Relaxed structures from a DFT study of Ti on Mo's site at the 1/2⟨111⟩ edge dislocation in Mo (Im-3m)

They can include metastable forms and reference structures, such as a clean host or a free molecule. Learned potentials proposed many of the starting structures, and made any amorphous part.

The defect in the dipole's cell (Mo608Ti), relaxed in PBEsol with the first 427 atoms held:
609
Lattice="39.4671 0 0 0.48 30.9928 -2.5555 0 0 7.6665" pbc="T T T"
Mo 0.737 15.525 -1.279
Mo 3.352 15.666 -1.283
Mo 16.553 15.688 -1.271
Mo 5.978 15.79 -1.285
Mo 13.926 15.808 -1.269
Mo 8.623 15.868 -1.281
Mo 11.278 15.875 -1.274
Mo 29.684 19.533 -1.282
Mo 27.104 19.623 -1.289
Mo 32.266 19.604 -1.273
Mo 24.531 19.795 -1.278
Mo 34.839 19.768 -1.281
Mo 37.435 19.928 -1.289
Mo 21.933 19.953 -1.27
Mo 0.596 20.058 -1.292
Mo 19.305 20.083 -1.265
Mo 3.249 20.169 -1.292
Mo 16.651 20.191 -1.264
Mo 5.921 20.255 -1.288
Mo 8.605 20.305 -1.281
Mo 11.294 20.31 -1.274
Mo 13.979 20.27 -1.267
Mo 27.971 24.166 -1.327
Mo 25.057 24.304 -1.307
Mo 22.265 24.427 -1.293
Mo 37.087 24.398 -1.264
Mo 19.516 24.539 -1.283
Mo 39.84 24.508 -1.276
Mo 3.116 24.606 -1.279
Mo 16.776 24.633 -1.279
Mo 5.853 24.684 -1.278
Mo 8.585 24.732 -1.278
Mo 11.314 24.739 -1.277
Mo 14.043 24.704 -1.277
Mo 28.253 28.445 -1.284
Mo 31.094 28.434 -1.273
Mo 33.944 28.545 -1.273
Mo 25.401 28.574 -1.285
Mo 22.545 28.731 -1.287
Mo 36.798 28.696 -1.271
Mo 39.632 28.833 -1.274
Mo 19.711 28.874 -1.284
Mo 2.982 28.958 -1.275
Mo 16.897 29.002 -1.282
Mo 5.782 29.067 -1.276
Mo 8.563 29.141 -1.276
Mo 14.105 29.103 -1.283
Mo 11.332 29.156 -1.281
Mo 31.349 24.154 -1.236
Mo 34.287 24.279 -1.249
Mo 7.921 9.15 -0.061
Mo 0.536 0.027 -0.001
Mo 17.433 0.123 -0.001
Mo 3.369 0.162 -0.002
Mo 6.193 0.287 -0.003
Mo 14.602 0.259 -0.001
Mo 8.998 0.365 -0.001
Mo 11.792 0.355 -0.001
Mo 37.024 4.211 -0.005
Mo 0.342 4.321 -0.009
Mo 3.151 4.448 -0.015
Mo 6.005 4.602 -0.018
Mo 14.806 4.567 0.015
Mo 11.882 4.737 0
Mo 8.942 4.756 -0.001
Mo 36.887 8.604 0.007
Mo 39.581 8.703 0.005
Mo 2.783 8.817 0
Mo 5.402 8.957 -0.021
Mo 10.372 9.237 0.008
Mo 36.768 13.08 0.011
Mo 39.395 13.207 0.009
Mo 2.541 13.349 0.006
Mo 5.145 13.5 0.004
Mo 7.76 13.626 0.002
Mo 13.021 13.609 -0.001
Mo 10.391 13.67 0
Mo 34.056 17.456 -0.006
Mo 36.662 17.604 -0.008
Mo 39.271 17.75 -0.011
Mo 2.426 17.883 -0.013
Mo 18.353 17.864 0.012
Mo 5.066 17.995 -0.012
Mo 15.719 17.981 0.014
Mo 7.724 18.072 -0.007
Mo 10.396 18.096 0.002
Mo 13.065 18.064 0.01
Mo 28.889 21.777 -0.039
Mo 31.322 21.8 0.047
Mo 26.404 21.953 -0.046
Mo 33.816 21.99 0.031
Mo 23.836 22.123 -0.01
Mo 36.407 22.143 0.001
Mo 21.19 22.253 0.002
Mo 39.064 22.264 -0.007
Mo 2.286 22.367 -0.008
Mo 15.813 22.448 0.007
Mo 18.508 22.36 0.006
Mo 4.986 22.452 -0.007
Mo 7.693 22.509 -0.004
Mo 10.401 22.529 0.001
Mo 13.109 22.507 0.004
Mo 30.154 26.221 -0.002
Mo 27.205 26.314 -0.014
Mo 33.105 26.345 0.016
Mo 24.314 26.489 -0.017
Mo 35.979 26.508 0.014
Mo 21.483 26.634 -0.013
Mo 38.8 26.642 0.008
Mo 2.124 26.756 0.004
Mo 18.688 26.756 -0.007
Mo 4.898 26.854 0.002
Mo 7.657 26.924 0.001
Mo 10.407 26.95 0
Mo 13.156 26.926 -0.003
Mo 15.914 26.857 -0.004
Mo 32.944 30.681 0
Mo 35.763 30.797 -0.001
Mo 38.594 30.931 -0.001
Mo 12.836 9.119 0.058
Mo 4.847 6.682 1.25
Mo 7.726 6.818 1.226
Mo 26.007 24.257 1.242
Mo 36.157 2.006 1.274
Mo 38.969 2.127 1.272
Mo 2.33 2.26 1.269
Mo 5.179 2.408 1.269
Mo 8.033 2.543 1.271
Mo 13.721 2.477 1.281
Mo 10.875 2.571 1.279
Mo 36.044 6.367 1.277
Mo 38.785 6.46 1.275
Mo 2.066 6.567 1.267
Mo 14.068 6.742 1.31
Mo 11.056 6.852 1.3
Mo 35.934 10.801 1.29
Mo 38.594 10.906 1.29
Mo 1.764 11.03 1.288
Mo 4.369 11.178 1.281
Mo 6.945 11.353 1.271
Mo 12.107 11.42 1.286
Mo 9.524 11.462 1.274
Mo 35.846 15.293 1.283
Mo 38.463 15.43 1.279
Mo 1.608 15.573 1.275
Mo 4.225 15.71 1.271
Mo 6.857 15.822 1.271
Mo 14.804 15.772 1.287
Mo 9.509 15.879 1.276
Mo 12.163 15.86 1.284
Mo 30.546 19.54 1.279
Mo 27.963 19.579 1.267
Mo 25.39 19.734 1.272
Mo 33.125 19.651 1.282
Mo 35.701 19.825 1.271
Mo 22.803 19.905 1.283
Mo 20.184 20.042 1.288
Mo 38.308 19.973 1.265
Mo 1.477 20.097 1.264
Mo 4.138 20.201 1.263
Mo 14.872 20.248 1.29
Mo 17.538 20.157 1.291
Mo 6.814 20.276 1.27
Mo 9.502 20.311 1.276
Mo 12.19 20.302 1.284
Mo 29.027 24.149 1.255
Mo 32.351 24.185 1.327
Mo 35.228 24.321 1.302
Mo 23.188 24.387 1.257
Mo 38.007 24.436 1.286
Mo 1.288 24.542 1.279
Mo 20.43 24.503 1.27
Mo 4.029 24.635 1.277
Mo 17.689 24.604 1.276
Mo 6.765 24.704 1.276
Mo 9.495 24.739 1.278
Mo 12.223 24.732 1.278
Mo 14.953 24.684 1.278
Mo 29.2 28.429 1.274
Mo 26.354 28.522 1.272
Mo 32.042 28.46 1.282
Mo 34.896 28.595 1.284
Mo 23.495 28.68 1.269
Mo 37.745 28.743 1.284
Mo 20.653 28.828 1.27
Mo 1.106 28.876 1.282
Mo 3.917 28.997 1.28
Mo 17.833 28.961 1.272
Mo 6.712 29.097 1.28
Mo 12.255 29.145 1.275
Mo 15.033 29.074 1.272
Mo 9.486 29.154 1.278
Mo 37.95 4.246 2.55
Mo 1.275 4.361 2.545
Mo 4.096 4.495 2.539
Mo 6.971 4.659 2.537
Mo 6.254 9.014 2.521
Mo 8.748 9.203 2.507
Mo 34.926 17.504 2.549
Mo 37.531 17.654 2.547
Mo 0.676 17.796 2.544
Mo 3.303 17.923 2.542
Mo 5.95 18.025 2.544
Mo 29.695 21.763 2.547
Mo 27.233 21.879 2.495
Mo 24.703 22.072 2.538
Mo 0.491 22.3 2.548
Mo 3.185 22.398 2.547
Mo 5.887 22.475 2.549
Mo 25.269 26.432 2.539
Mo 22.421 26.589 2.541
Mo 19.617 26.718 2.547
Mo 1.48 0.072 2.554
Mo 4.312 0.206 2.554
Mo 15.544 0.216 2.554
Mo 7.13 0.321 2.553
Mo 12.727 0.331 2.556
Mo 9.93 0.373 2.554
Mo 35.176 4.148 2.552
Mo 12.871 4.684 2.567
Mo 9.923 4.78 2.555
Mo 37.787 8.635 2.562
Mo 1.008 8.739 2.56
Mo 3.665 8.86 2.552
Mo 13.665 9.045 2.599
Mo 11.18 9.222 2.593
Mo 37.646 13.12 2.566
Mo 0.801 13.253 2.564
Mo 3.409 13.399 2.561
Mo 6.015 13.547 2.559
Mo 13.892 13.569 2.553
Mo 8.635 13.652 2.557
Mo 11.269 13.661 2.556
Mo 32.312 17.377 2.552
Mo 19.227 17.82 2.566
Mo 16.6 17.945 2.569
Mo 13.952 18.041 2.567
Mo 8.614 18.086 2.55
Mo 11.287 18.092 2.56
Mo 32.148 21.854 2.614
Mo 34.668 22.046 2.574
Mo 22.076 22.214 2.556
Mo 37.289 22.186 2.553
Mo 19.405 22.326 2.561
Mo 16.712 22.421 2.562
Mo 8.596 22.52 2.553
Mo 11.304 22.526 2.557
Mo 14.012 22.491 2.56
Mo 31.135 26.246 2.554
Mo 28.195 26.261 2.554
Mo 34.071 26.401 2.572
Mo 36.924 26.555 2.568
Mo 39.732 26.682 2.562
Mo 3.05 26.791 2.558
Mo 16.837 26.826 2.55
Mo 5.819 26.882 2.557
Mo 8.574 26.938 2.556
Mo 11.323 26.948 2.554
Mo 14.074 26.907 2.552
Mo 33.881 30.716 2.556
Mo 36.706 30.841 2.555
Mo 39.539 30.976 2.555
Mo 34.292 1.935 3.829
Mo 37.092 2.045 3.829
Mo 0.443 2.17 3.827
Mo 3.277 2.308 3.824
Mo 14.674 2.425 3.839
Mo 6.132 2.458 3.825
Mo 8.98 2.568 3.826
Mo 11.822 2.555 3.837
Mo 36.957 6.397 3.832
Mo 0.233 6.494 3.828
Mo 2.987 6.605 3.816
Mo 5.788 6.724 3.801
Mo 8.73 6.847 3.791
Mo 36.823 10.834 3.845
Mo 39.476 10.945 3.845
Mo 2.636 11.076 3.842
Mo 5.231 11.236 3.833
Mo 7.805 11.399 3.826
Mo 12.967 11.376 3.841
Mo 10.387 11.468 3.835
Mo 34.094 15.213 3.839
Mo 36.719 15.337 3.837
Mo 39.334 15.478 3.833
Mo 2.48 15.62 3.828
Mo 15.679 15.732 3.841
Mo 5.101 15.752 3.825
Mo 7.739 15.848 3.828
Mo 13.045 15.837 3.841
Mo 10.394 15.881 3.835
Mo 28.822 19.548 3.825
Mo 31.406 19.565 3.838
Mo 26.245 19.673 3.825
Mo 33.982 19.707 3.835
Mo 23.668 19.852 3.836
Mo 36.566 19.879 3.825
Mo 21.06 19.999 3.843
Mo 39.184 20.016 3.82
Mo 2.362 20.134 3.819
Mo 18.423 20.121 3.846
Mo 5.028 20.23 3.821
Mo 15.762 20.221 3.846
Mo 7.709 20.293 3.827
Mo 10.398 20.313 3.834
Mo 13.085 20.288 3.841
Mo 30.25 24.149 3.846
Mo 26.979 24.205 3.786
Mo 24.119 24.346 3.808
Mo 21.346 24.466 3.824
Mo 38.925 24.473 3.838
Mo 2.202 24.575 3.833
Mo 18.602 24.572 3.83
Mo 4.942 24.661 3.832
Mo 7.675 24.72 3.832
Mo 10.405 24.741 3.833
Mo 13.133 24.72 3.833
Mo 15.864 24.66 3.832
Mo 30.148 28.426 3.835
Mo 27.305 28.478 3.828
Mo 32.991 28.498 3.837
Mo 24.448 28.627 3.825
Mo 35.848 28.646 3.84
Mo 21.598 28.781 3.825
Mo 38.689 28.789 3.839
Mo 2.045 28.918 3.836
Mo 18.771 28.919 3.827
Mo 4.851 29.034 3.835
Mo 15.964 29.04 3.828
Mo 7.638 29.122 3.835
Mo 13.179 29.128 3.829
Mo 10.409 29.159 3.832
Mo 12.106 6.833 3.881
Mo 33.33 24.232 3.87
Mo 36.161 24.359 3.853
Mo 2.425 0.117 5.11
Mo 5.254 0.248 5.109
Mo 16.488 0.17 5.109
Mo 8.065 0.348 5.109
Mo 13.663 0.298 5.111
Mo 10.86 0.369 5.109
Mo 36.099 4.179 5.106
Mo 38.878 4.283 5.103
Mo 2.211 4.403 5.099
Mo 5.047 4.546 5.093
Mo 13.843 4.626 5.127
Mo 7.948 4.712 5.099
Mo 10.895 4.772 5.108
Mo 38.685 8.668 5.117
Mo 1.898 8.776 5.114
Mo 4.54 8.907 5.101
Mo 7.095 9.082 5.061
Mo 9.574 9.234 5.087
Mo 35.888 13.042 5.121
Mo 38.521 13.163 5.121
Mo 1.672 13.3 5.119
Mo 4.277 13.45 5.115
Mo 14.762 13.523 5.107
Mo 6.886 13.59 5.114
Mo 12.146 13.64 5.111
Mo 9.513 13.667 5.112
Mo 33.185 17.413 5.106
Mo 35.794 17.554 5.105
Mo 38.4 17.703 5.101
Mo 1.55 17.84 5.099
Mo 17.478 17.906 5.124
Mo 4.184 17.96 5.098
Mo 14.837 18.013 5.123
Mo 6.836 18.051 5.101
Mo 9.504 18.094 5.109
Mo 12.177 18.081 5.118
Mo 28.059 21.819 5.053
Mo 30.495 21.768 5.135
Mo 25.558 22.018 5.081
Mo 35.532 22.096 5.119
Mo 22.958 22.17 5.108
Mo 38.174 22.226 5.106
Mo 1.388 22.334 5.103
Mo 20.299 22.291 5.116
Mo 4.085 22.426 5.103
Mo 17.611 22.392 5.118
Mo 6.79 22.494 5.105
Mo 9.499 22.527 5.11
Mo 12.207 22.519 5.113
Mo 14.913 22.471 5.117
Mo 29.181 26.228 5.112
Mo 32.129 26.291 5.121
Mo 26.233 26.372 5.093
Mo 23.365 26.541 5.095
Mo 35.029 26.457 5.126
Mo 37.864 26.6 5.121
Mo 1.196 26.72 5.116
Mo 20.548 26.677 5.101
Mo 3.974 26.824 5.113
Mo 17.761 26.792 5.105
Mo 6.739 26.905 5.112
Mo 9.491 26.947 5.111
Mo 12.239 26.94 5.108
Mo 14.993 26.884 5.107
Mo 32.009 30.654 5.112
Mo 34.821 30.755 5.111
Mo 37.65 30.886 5.111
Mo 12.011 9.179 5.168
Mo 32.975 21.922 5.159
Mo 6.746 6.771 6.35
Mo 35.223 1.969 6.385
Mo 38.03 2.085 6.383
Mo 1.385 2.214 6.382
Mo 4.227 2.357 6.38
Mo 15.628 2.372 6.396
Mo 7.084 2.505 6.384
Mo 12.77 2.521 6.391
Mo 9.927 2.575 6.386
Mo 37.871 6.428 6.387
Mo 1.149 6.53 6.381
Mo 3.913 6.644 6.367
Mo 13.098 6.794 6.433
Mo 9.837 6.851 6.375
Mo 37.71 10.868 6.401
Mo 0.888 10.987 6.401
Mo 3.505 11.125 6.396
Mo 6.089 11.297 6.385
Mo 13.826 11.325 6.396
Mo 8.665 11.438 6.381
Mo 11.248 11.452 6.396
Mo 34.971 15.251 6.394
Mo 37.592 15.383 6.391
Mo 19.166 15.548 -1.276
Mo 26.002 4.093 0.004
Mo 28.75 4.053 0.001
Mo 31.499 4.063 -0.003
Mo 34.254 4.121 -0.004
Mo 23.24 4.179 0
Mo 20.458 4.282 0.006
Mo 17.654 4.411 0.012
Mo 26.067 8.509 0
Mo 28.769 8.474 -0.005
Mo 31.476 8.481 -0.002
Mo 34.185 8.527 0.005
Mo 23.369 8.578 -0.01
Mo 20.669 8.673 -0.003
Mo 17.998 8.785 -0.003
Mo 15.367 8.926 0.016
Mo 28.785 12.909 -0.005
Mo 31.459 12.916 0.003
Mo 23.474 13.048 -0.019
Mo 26.123 12.959 -0.011
Mo 34.121 12.976 0.009
Mo 20.846 13.178 -0.013
Mo 18.233 13.32 -0.008
Mo 15.631 13.473 -0.004
Mo 28.803 17.339 -0.002
Mo 26.179 17.431 0
Mo 31.436 17.35 -0.004
Mo 23.574 17.575 0.003
Mo 20.969 17.729 0.008
Mo 30.145 30.627 -0.001
Mo 27.347 30.669 -0.002
Mo 24.531 30.782 -0.001
Mo 21.697 30.924 -0.002
Mo 30.587 1.847 1.276
Mo 25.041 1.93 1.281
Mo 27.82 1.853 1.279
Mo 33.363 1.905 1.274
Mo 22.241 2.036 1.282
Mo 19.421 2.17 1.283
Mo 16.58 2.319 1.284
Mo 25.12 6.316 1.276
Mo 27.853 6.267 1.273
Mo 30.578 6.262 1.275
Mo 33.309 6.298 1.276
Mo 22.381 6.395 1.281
Mo 19.644 6.496 1.284
Mo 16.886 6.613 1.296
Mo 27.885 10.7 1.267
Mo 30.571 10.69 1.275
Mo 33.258 10.725 1.284
Mo 22.531 10.844 1.266
Mo 25.2 10.753 1.264
Mo 19.888 10.957 1.266
Mo 17.268 11.094 1.27
Mo 14.681 11.264 1.281
Mo 27.91 15.142 1.27
Mo 30.564 15.123 1.277
Mo 25.268 15.223 1.267
Mo 33.215 15.18 1.283
Mo 22.646 15.358 1.27
Mo 20.036 15.499 1.276
Mo 17.425 15.642 1.283
Mo 29.67 8.472 2.548
Mo 21.564 8.639 2.549
Mo 24.254 8.552 2.54
Mo 27.005 12.93 2.547
Mo 24.35 13.02 2.538
Mo 21.719 13.135 2.539
Mo 19.102 13.272 2.546
Mo 18.378 0.075 2.554
Mo 24.157 4.143 2.556
Mo 26.915 4.08 2.56
Mo 29.665 4.051 2.554
Mo 32.416 4.078 2.552
Mo 21.388 4.243 2.559
Mo 18.591 4.364 2.565
Mo 15.762 4.511 2.571
Mo 26.955 8.494 2.55
Mo 32.377 8.492 2.558
Mo 35.088 8.55 2.561
Mo 18.883 8.746 2.553
Mo 16.236 8.876 2.562
Mo 29.676 12.904 2.553
Mo 32.347 12.93 2.561
Mo 35.006 13.008 2.565
Mo 16.498 13.422 2.551
Mo 29.681 17.332 2.553
Mo 27.051 17.389 2.554
Mo 24.441 17.526 2.558
Mo 21.839 17.678 2.561
Mo 28.282 30.645 2.554
Mo 31.075 30.637 2.555
Mo 25.473 30.741 2.554
Mo 22.642 30.876 2.555
Mo 28.74 1.846 3.833
Mo 25.969 1.898 3.836
Mo 31.511 1.86 3.83
Mo 23.177 1.998 3.836
Mo 20.363 2.124 3.838
Mo 17.53 2.267 3.84
Mo 26.034 6.29 3.826
Mo 28.758 6.262 3.829
Mo 31.486 6.27 3.832
Mo 34.219 6.318 3.832
Mo 23.302 6.374 3.837
Mo 20.556 6.458 3.834
Mo 17.811 6.574 3.847
Mo 26.095 10.736 3.815
Mo 28.777 10.69 3.825
Mo 31.466 10.696 3.835
Mo 34.151 10.747 3.842
Mo 23.426 10.803 3.822
Mo 20.767 10.92 3.818
Mo 18.139 11.044 3.825
Mo 15.539 11.204 3.831
Mo 28.793 15.123 3.827
Mo 31.449 15.134 3.834
Mo 26.145 15.19 3.822
Mo 23.519 15.31 3.824
Mo 20.905 15.453 3.83
Mo 18.296 15.595 3.837
Mo 15.016 6.694 3.86
Mo 19.325 0.028 5.109
Mo 25.081 4.116 5.113
Mo 27.836 4.06 5.114
Mo 30.582 4.054 5.108
Mo 33.335 4.097 5.108
Mo 22.311 4.207 5.112
Mo 19.527 4.322 5.119
Mo 16.71 4.458 5.125
Ti 25.16 8.528 5.104
Mo 27.876 8.482 5.106
Mo 30.567 8.474 5.109
Mo 33.285 8.508 5.114
Mo 22.452 8.609 5.102
Mo 35.987 8.576 5.117
Mo 19.781 8.708 5.106
Mo 17.112 8.829 5.112
Mo 14.513 8.981 5.139
Mo 27.896 12.92 5.104
Mo 30.567 12.906 5.111
Mo 25.235 12.987 5.096
Mo 33.236 12.95 5.118
Mo 22.592 13.096 5.093
Mo 19.973 13.224 5.1
Mo 17.365 13.371 5.105
Mo 30.558 17.334 5.109
Mo 27.926 17.359 5.109
Mo 25.309 17.475 5.112
Mo 22.706 17.628 5.116
Mo 20.1 17.773 5.12
Mo 29.214 30.631 5.111
Mo 26.411 30.7 5.109
Mo 23.588 30.829 5.11
Mo 20.75 30.971 5.11
Mo 29.665 1.841 6.387
Mo 26.895 1.873 6.391
Mo 32.435 1.88 6.385
Mo 24.11 1.962 6.392
Mo 21.306 2.082 6.393
Mo 18.477 2.218 6.395
Mo 24.205 6.334 6.393
Mo 26.936 6.287 6.383
Mo 29.67 6.256 6.388
Mo 32.396 6.282 6.386
Mo 35.133 6.341 6.388
Mo 21.473 6.428 6.392
Mo 18.729 6.534 6.396
Mo 15.956 6.653 6.412
Mo 26.981 10.706 6.374
Mo 29.675 10.691 6.387
Mo 32.361 10.707 6.391
Mo 24.307 10.786 6.379
Mo 35.045 10.773 6.399
Mo 21.65 10.877 6.376
Mo 19.012 10.999 6.377
Mo 16.403 11.146 6.384
Mo 29.679 15.12 6.385
Mo 27.027 15.162 6.379
Mo 32.333 15.154 6.392
Mo 24.392 15.266 6.378
Mo 21.777 15.401 6.383

The defect in the perfect supercell (Mo215Ti), relaxed in PBEsol with the first 40 atoms held:
216
Lattice="21.6841 0 0 10.8421 19.9182 3.8332 0 0 7.6665" pbc="T T T"
Mo 13.553 0 0
Mo 14.456 0 2.556
Mo 14.456 8.853 2.556
Mo 9.035 13.279 2.556
Mo 11.746 13.279 2.556
Mo 14.456 13.279 2.556
Mo 17.167 13.279 2.556
Mo 13.553 2.213 3.833
Mo 13.553 6.639 3.833
Mo 13.553 11.066 3.833
Mo 21.684 15.492 3.833
Mo 24.395 15.492 3.833
Mo 27.105 15.492 3.833
Mo 12.649 0 5.111
Mo 12.649 8.853 5.111
Mo 9.939 13.279 5.111
Mo 12.649 13.279 5.111
Mo 15.36 13.279 5.111
Mo 18.07 13.279 5.111
Mo 23.491 17.705 5.111
Mo 26.202 17.705 5.111
Mo 11.746 11.066 6.389
Mo 14.456 11.066 6.389
Mo 19.877 15.492 6.389
Mo 22.588 15.492 6.389
Mo 25.298 15.492 6.389
Mo 28.009 15.492 6.389
Mo 13.553 8.853 7.667
Mo 10.842 13.279 7.667
Mo 13.553 13.279 7.667
Mo 16.263 13.279 7.667
Mo 24.395 17.705 7.667
Mo 12.649 11.066 8.944
Mo 15.36 11.066 8.944
Mo 20.781 15.492 8.944
Mo 23.491 15.492 8.944
Mo 26.202 15.492 8.944
Mo 28.912 15.492 8.944
Mo 22.588 17.705 10.222
Mo 25.298 17.705 10.222
Mo 2.711 -0.001 0
Mo 5.422 -0.001 0.003
Mo 8.131 0 0
Mo 10.842 0 0
Mo 16.263 0 0
Mo 18.974 0 0.001
Mo 1.804 2.206 1.284
Mo 4.512 2.221 1.273
Mo 7.23 2.208 1.28
Mo 9.937 2.215 1.276
Mo 12.65 2.212 1.278
Mo 15.36 2.213 1.278
Mo 18.071 2.214 1.278
Mo 20.781 2.214 1.28
Mo 7.229 6.642 1.279
Mo 12.65 6.64 1.278
Mo 15.36 6.64 1.278
Mo 18.072 6.639 1.278
Mo 20.781 6.639 1.28
Mo 23.489 6.646 1.283
Mo 0.906 0.006 2.552
Mo 3.618 -0.001 2.559
Mo 6.324 0 2.558
Mo 9.036 -0.001 2.556
Mo 11.745 0 2.555
Mo 17.167 0 2.556
Mo 19.878 0 2.555
Mo 3.621 4.426 2.563
Mo 6.325 4.426 2.555
Mo 9.034 4.426 2.554
Mo 11.746 4.426 2.555
Mo 14.456 4.426 2.556
Mo 17.169 4.427 2.555
Mo 19.878 4.427 2.561
Mo 22.596 4.427 2.553
Mo 22.589 8.848 2.552
Mo 6.324 8.852 2.557
Mo 9.036 8.853 2.556
Mo 11.745 8.852 2.555
Mo 17.167 8.853 2.556
Mo 19.878 8.854 2.555
Mo 25.301 8.853 2.557
Mo 19.877 13.28 2.555
Mo 22.588 13.278 2.556
Mo 28.009 13.279 2.556
Mo 2.711 2.212 3.834
Mo 5.424 2.211 3.831
Mo 8.131 2.212 3.832
Mo 10.842 2.213 3.833
Mo 16.263 2.214 3.834
Mo 18.974 2.213 3.834
Mo 21.681 2.212 3.836
Mo 5.425 6.64 3.83
Mo 8.132 6.64 3.832
Mo 10.842 6.639 3.833
Mo 16.263 6.639 3.834
Mo 18.974 6.64 3.835
Mo 21.681 6.642 3.835
Mo 24.395 6.641 3.833
Mo 8.132 11.066 3.833
Mo 10.842 11.065 3.834
Mo 16.263 11.066 3.833
Mo 18.974 11.066 3.833
Mo 21.684 11.068 3.834
Mo 24.395 11.062 3.834
Mo 27.106 11.068 3.833
Mo 10.842 15.492 3.834
Mo 13.553 15.493 3.833
Mo 16.263 15.492 3.833
Mo 18.974 15.492 3.833
Mo 29.816 15.492 3.833
Mo 1.804 0 5.109
Mo 4.516 0.005 5.115
Mo 7.227 -0.001 5.112
Mo 9.938 0 5.111
Mo 15.36 0.001 5.112
Mo 18.07 -0.001 5.111
Mo 20.782 0.001 5.11
Mo 4.509 4.426 5.113
Mo 7.227 4.426 5.106
Mo 9.936 4.426 5.112
Mo 12.65 4.426 5.111
Mo 15.36 4.426 5.111
Mo 18.071 4.427 5.113
Mo 20.781 4.426 5.112
Mo 23.484 4.427 5.103
Mo 26.2 8.847 5.114
Mo 7.228 8.853 5.111
Mo 9.939 8.853 5.111
Mo 15.361 8.852 5.112
Mo 18.069 8.854 5.11
Mo 20.782 8.853 5.109
Mo 23.488 8.854 5.108
Mo 7.229 13.279 5.111
Mo 20.781 13.279 5.111
Mo 23.492 13.28 5.111
Mo 26.201 13.278 5.111
Mo 9.94 17.706 5.112
Mo 12.649 17.707 5.111
Mo 15.36 17.705 5.111
Mo 18.071 17.704 5.111
Mo 20.781 17.704 5.111
Mo 28.912 17.705 5.111
Mo 3.617 2.207 6.384
Mo 6.324 2.213 6.386
Mo 9.034 2.213 6.389
Mo 11.746 2.213 6.388
Mo 14.455 2.213 6.389
Mo 17.169 2.215 6.391
Mo 19.876 2.211 6.387
Mo 22.594 2.22 6.394
Mo 3.617 6.647 6.383
Mo 6.324 6.639 6.386
Mo 9.034 6.639 6.389
Mo 11.746 6.64 6.388
Mo 14.455 6.64 6.389
Mo 17.169 6.638 6.391
Mo 19.876 6.644 6.387
Mo 22.594 6.632 6.393
Mo 6.324 11.064 6.388
Mo 9.035 11.066 6.389
Mo 17.167 11.066 6.389
Mo 19.876 11.067 6.389
Mo 22.588 11.066 6.389
Mo 25.298 11.064 6.389
Mo 9.035 15.492 6.389
Mo 11.746 15.493 6.389
Mo 14.456 15.491 6.389
Mo 17.167 15.492 6.389
Mo -0.002 -0.001 7.664
Ti 2.711 4.426 7.667
Mo 5.433 4.426 7.667
Mo 8.124 4.426 7.665
Mo 10.844 4.426 7.666
Mo 13.553 4.426 7.667
Mo 16.261 4.427 7.667
Mo 18.982 4.426 7.668
Mo 21.673 4.428 7.666
Mo 5.423 8.854 7.669
Mo 8.131 8.853 7.666
Mo 10.842 8.852 7.667
Mo 16.263 8.853 7.667
Mo 18.974 8.853 7.667
Mo 21.683 8.854 7.663
Mo 24.395 8.853 7.667
Mo 8.131 13.278 7.667
Mo 18.974 13.279 7.666
Mo 21.684 13.279 7.666
Mo 24.394 13.278 7.667
Mo 27.105 13.279 7.666
Mo 10.842 17.703 7.667
Mo 13.553 17.709 7.666
Mo 16.264 17.703 7.666
Mo 18.974 17.705 7.667
Mo 21.684 17.705 7.667
Mo 27.105 17.706 7.666
Mo 29.816 17.705 7.667
Mo 4.512 6.632 8.939
Mo 9.937 6.638 8.943
Mo 7.229 11.067 8.944
Mo 9.939 11.066 8.944
Mo 18.07 11.066 8.944
Mo 20.782 11.064 8.944
Mo 23.491 11.065 8.945
Mo 26.202 11.066 8.944
Mo 9.939 15.492 8.944
Mo 12.649 15.491 8.945
Mo 15.36 15.493 8.944
Mo 18.07 15.491 8.945
Mo 25.298 13.28 10.221
Mo 11.746 17.705 10.222
Mo 14.456 17.706 10.222
Mo 17.166 17.706 10.222
Mo 19.877 17.705 10.222
Mo 28.008 17.705 10.222
Mo 30.718 17.704 10.222
